Relaxed surfaces of PmIr3Si2 (Imma)

Miller indices refer to the conventional cell with roughly a = 7.2 Å, b = 9.8 Å, c = 5.6 Å. A slab's termination, or an adsorbate's site, needn't be the most stable one. Unless it was free, the lattice is the bulk crystal's, which may come from another functional.

A (101) slab with C added as an adsorbate (1 C, 24 Ir, 8 Pm and 16 Si atoms), relaxed in RPBE with the first 29 atoms held:
49
Lattice="9.2139 0 0 0 9.8124 0 0 0 24.402" pbc="T T F"
Ir 2.474 7.359 6.998
Si 4.069 5.578 7.315
Si 4.069 9.141 7.315
Si 8.56 0.753 7.4
Si 8.56 4.153 7.4
Pm 3.391 2.453 7.704
Pm 8.225 7.359 7.736
Ir 6.343 4.923 7.836
Ir 1.593 5.052 7.757
Ir 1.593 9.667 7.757
Ir 6.343 9.795 7.836
Ir 0.547 2.453 8.654
Ir 5.014 7.359 8.875
Pm 6.645 2.453 9.603
Ir 4.219 0.039 9.727
Ir 8.758 0.004 9.738
Ir 4.219 4.867 9.727
Ir 8.758 4.902 9.738
Pm 2.097 7.359 9.882
Si 1.863 0.706 9.969
Si 1.863 4.201 9.969
Si 6.506 5.828 10.034
Si 6.506 8.89 10.034
Ir 3.301 2.453 10.836
Ir 8.213 7.359 11.066
Si 5.008 0.922 11.868
Si 5.008 3.984 11.868
Si 0.437 5.612 11.933
Si 0.437 9.107 11.933
Pm 4.79 7.359 12.008
Pm 0.156 2.453 12.052
Ir 2.802 0.01 12.196
Ir 2.802 4.896 12.196
Ir 7.254 4.919 12.176
Ir 7.254 9.8 12.176
Ir 1.729 7.359 13.186
Ir 6.29 2.453 13.344
Ir 0.694 0.145 14.119
Pm 3.27 2.454 14.133
Ir 0.693 4.762 14.119
Ir 5.337 5.498 14.245
Pm 8.094 7.359 14.215
Ir 5.337 9.219 14.246
Si 2.891 5.676 14.505
Si 2.892 9.042 14.505
Si 7.474 0.669 14.565
Si 7.474 4.237 14.565
C 5.447 7.359 14.591
Ir 9.052 2.453 14.953

A (101) slab with C added as an adsorbate (1 C, 24 Ir, 8 Pm and 16 Si atoms), relaxed in RPBE with the first 29 atoms held:
49
Lattice="9.2139 0 0 0 9.8124 0 0 0 24.402" pbc="T T F"
Ir 2.474 7.359 6.998
Si 4.069 5.578 7.315
Si 4.069 9.141 7.315
Si 8.56 0.753 7.4
Si 8.56 4.153 7.4
Pm 3.391 2.453 7.704
Pm 8.225 7.359 7.736
Ir 6.343 4.923 7.836
Ir 1.593 5.052 7.757
Ir 1.593 9.667 7.757
Ir 6.343 9.795 7.836
Ir 0.547 2.453 8.654
Ir 5.014 7.359 8.875
Pm 6.645 2.453 9.603
Ir 4.219 0.039 9.727
Ir 8.758 0.004 9.738
Ir 4.219 4.867 9.727
Ir 8.758 4.902 9.738
Pm 2.097 7.359 9.882
Si 1.863 0.706 9.969
Si 1.863 4.201 9.969
Si 6.506 5.828 10.034
Si 6.506 8.89 10.034
Ir 3.301 2.453 10.836
Ir 8.213 7.359 11.066
Si 5.008 0.922 11.868
Si 5.008 3.984 11.868
Si 0.437 5.612 11.933
Si 0.437 9.107 11.933
Pm 0.206 2.464 12.019
Ir 2.751 0.008 12.162
Ir 2.741 4.903 12.153
Ir 7.317 4.938 12.212
Ir 7.29 9.782 12.172
Pm 4.842 7.385 12.266
Ir 6.504 2.45 13.048
Ir 1.728 7.373 13.225
Ir 5.09 4.923 14.032
Ir 5.124 0.002 14.061
Ir 0.695 0.156 14.131
Pm 3.256 2.458 14.14
Ir 0.797 4.894 14.237
Pm 8.081 7.337 14.185
Si 2.99 5.766 14.49
Si 2.915 9.07 14.505
Si 7.367 0.543 14.629
Si 7.171 4.211 14.703
Ir 8.83 2.361 14.998
C 8.857 4.208 15.605

A (101) slab with CH3 added as an adsorbate (1 C, 3 H, 24 Ir, 8 Pm and 16 Si atoms), relaxed in RPBE with the first 29 atoms held:
52
Lattice="9.2139 0 0 0 9.8124 0 0 0 24.402" pbc="T T F"
Ir 2.474 7.359 6.998
Si 4.069 5.578 7.315
Si 4.069 9.141 7.315
Si 8.56 0.753 7.4
Si 8.56 4.153 7.4
Pm 3.391 2.453 7.704
Pm 8.225 7.359 7.736
Ir 6.343 4.923 7.836
Ir 1.593 5.052 7.757
Ir 1.593 9.667 7.757
Ir 6.343 9.795 7.836
Ir 0.547 2.453 8.654
Ir 5.014 7.359 8.875
Pm 6.645 2.453 9.603
Ir 4.219 0.039 9.727
Ir 8.758 0.004 9.738
Ir 4.219 4.867 9.727
Ir 8.758 4.902 9.738
Pm 2.097 7.359 9.882
Si 1.863 0.706 9.969
Si 1.863 4.201 9.969
Si 6.506 5.828 10.034
Si 6.506 8.89 10.034
Ir 3.301 2.453 10.836
Ir 8.213 7.359 11.066
Si 5.008 0.922 11.868
Si 5.008 3.984 11.868
Si 0.437 5.612 11.933
Si 0.437 9.107 11.933
Pm 0.209 2.453 12.047
Ir 2.753 0.005 12.169
Ir 2.753 4.901 12.169
Ir 7.291 4.951 12.177
Ir 7.291 9.767 12.177
Pm 4.86 7.359 12.301
Ir 6.535 2.453 13.065
Ir 1.741 7.359 13.243
Ir 5.162 0.022 14.067
Ir 0.659 0.089 14.133
Ir 0.659 4.817 14.133
Ir 5.162 4.885 14.067
Pm 3.237 2.453 14.208
Pm 8.091 7.359 14.199
Si 2.951 5.671 14.487
Si 2.951 9.047 14.487
Si 7.447 0.675 14.584
Si 7.447 4.231 14.583
Ir 9.05 2.453 15.043
C 1.339 2.453 16.544
H 1.963 1.541 16.591
H 1.979 3.355 16.577
H 0.753 2.468 17.477

A (101) slab with CH3 added as an adsorbate (1 C, 3 H, 24 Ir, 8 Pm and 16 Si atoms), relaxed in RPBE with the first 29 atoms held:
52
Lattice="9.2139 0 0 0 9.8124 0 0 0 24.402" pbc="T T F"
Ir 2.474 7.359 6.998
Si 4.069 5.578 7.315
Si 4.069 9.141 7.315
Si 8.56 0.753 7.4
Si 8.56 4.153 7.4
Pm 3.391 2.453 7.704
Pm 8.225 7.359 7.736
Ir 6.343 4.923 7.836
Ir 1.593 5.052 7.757
Ir 1.593 9.667 7.757
Ir 6.343 9.795 7.836
Ir 0.547 2.453 8.654
Ir 5.014 7.359 8.875
Pm 6.645 2.453 9.603
Ir 4.219 0.039 9.727
Ir 8.758 0.004 9.738
Ir 4.219 4.867 9.727
Ir 8.758 4.902 9.738
Pm 2.097 7.359 9.882
Si 1.863 0.706 9.969
Si 1.863 4.201 9.969
Si 6.506 5.828 10.034
Si 6.506 8.89 10.034
Ir 3.301 2.453 10.836
Ir 8.213 7.359 11.066
Si 5.008 0.922 11.868
Si 5.008 3.984 11.868
Si 0.437 5.612 11.933
Si 0.437 9.107 11.933
Pm 0.196 2.453 12.011
Ir 2.75 4.907 12.163
Ir 7.3 4.951 12.176
Ir 2.736 9.811 12.17
Ir 7.293 9.773 12.165
Pm 4.851 7.37 12.32
Ir 6.507 2.463 13.02
Ir 1.779 7.382 13.234
Ir 5.106 0.023 14.04
Ir 0.73 0.166 14.128
Ir 0.701 4.751 14.145
Ir 5.164 4.894 14.065
Pm 3.272 2.451 14.152
Pm 8.153 7.361 14.177
Si 7.419 0.674 14.546
Si 2.945 5.661 14.49
Si 7.436 4.248 14.583
Si 2.915 8.982 14.76
Ir 9.019 2.442 14.904
C 2.916 8.548 16.645
H 3.722 7.832 16.869
H 1.954 8.118 16.958
H 3.097 9.461 17.233

A (101) slab (24 Ir, 8 Pm and 16 Si atoms), relaxed in RPBE with the first 29 atoms held:
48
Lattice="9.2139 0 0 0 9.8124 0 0 0 24.402" pbc="T T F"
Ir 2.474 7.359 6.998
Si 4.069 5.578 7.315
Si 4.069 9.141 7.315
Si 8.56 0.753 7.4
Si 8.56 4.153 7.4
Pm 3.391 2.453 7.704
Pm 8.225 7.359 7.736
Ir 6.343 4.923 7.836
Ir 1.593 5.052 7.757
Ir 1.593 9.667 7.757
Ir 6.343 9.795 7.836
Ir 0.547 2.453 8.654
Ir 5.014 7.359 8.875
Pm 6.645 2.453 9.603
Ir 4.219 0.039 9.727
Ir 8.758 0.004 9.738
Ir 4.219 4.867 9.727
Ir 8.758 4.902 9.738
Pm 2.097 7.359 9.882
Si 1.863 0.706 9.969
Si 1.863 4.201 9.969
Si 6.506 5.828 10.034
Si 6.506 8.89 10.034
Ir 3.301 2.453 10.836
Ir 8.213 7.359 11.066
Si 5.008 0.922 11.868
Si 5.008 3.984 11.868
Si 0.437 5.612 11.933
Si 0.437 9.107 11.933
Pm 0.208 2.453 12.017
Ir 2.757 4.911 12.164
Ir 7.295 4.942 12.172
Ir 2.757 9.808 12.164
Ir 7.295 9.777 12.172
Pm 4.866 7.359 12.298
Ir 6.504 2.453 13.024
Ir 1.75 7.359 13.242
Ir 5.167 0.014 14.066
Ir 0.707 0.154 14.141
Ir 0.707 4.752 14.141
Ir 5.167 4.892 14.066
Pm 3.291 2.453 14.163
Pm 8.116 7.359 14.193
Si 2.949 5.664 14.502
Si 2.949 9.055 14.502
Si 7.439 0.665 14.587
Si 7.439 4.241 14.587
Ir 9.029 2.453 14.901
